Relaxed crystal structures

Tl2S (P63/mmc), relaxed in r2SCAN+rVV10:
{"group": "P6_3/mmc", "cell": {"a": 3.942, "c": 13.577}, "sites": [["S", "2c", "1/3", "2/3", 0.25], ["Tl", "4f", "1/3", "2/3", 0.6177]]}

In2S (P63/mmc), relaxed in r2SCAN+rVV10:
{"group": "P6_3/mmc", "cell": {"a": 3.786, "c": 11.933}, "sites": [["S", "2c", "1/3", "2/3", 0.25], ["In", "4f", "1/3", "2/3", 0.6002]]}

Cs2S (P63/mmc), relaxed in r2SCAN+rVV10:
{"group": "P6_3/mmc", "cell": {"a": 5.171, "c": 11.38}, "sites": [["S", "2c", "1/3", "2/3", 0.25], ["Cs", "4f", "1/3", "2/3", 0.5989]]}

SnS2 (P63/mmc), relaxed in r2SCAN+rVV10:
{"group": "P6_3/mmc", "cell": {"a": 3.575, "c": 12.363}, "sites": [["Sn", "2c", "1/3", "2/3", 0.25], ["S", "4f", "1/3", "2/3", 0.6205]]}

ZnS2 (P63/mmc), relaxed in r2SCAN+rVV10:
{"group": "P6_3/mmc", "cell": {"a": 3.781, "c": 9.858}, "sites": [["Zn", "2c", "1/3", "2/3", 0.25], ["S", "4f", "1/3", "2/3", 0.6347]]}
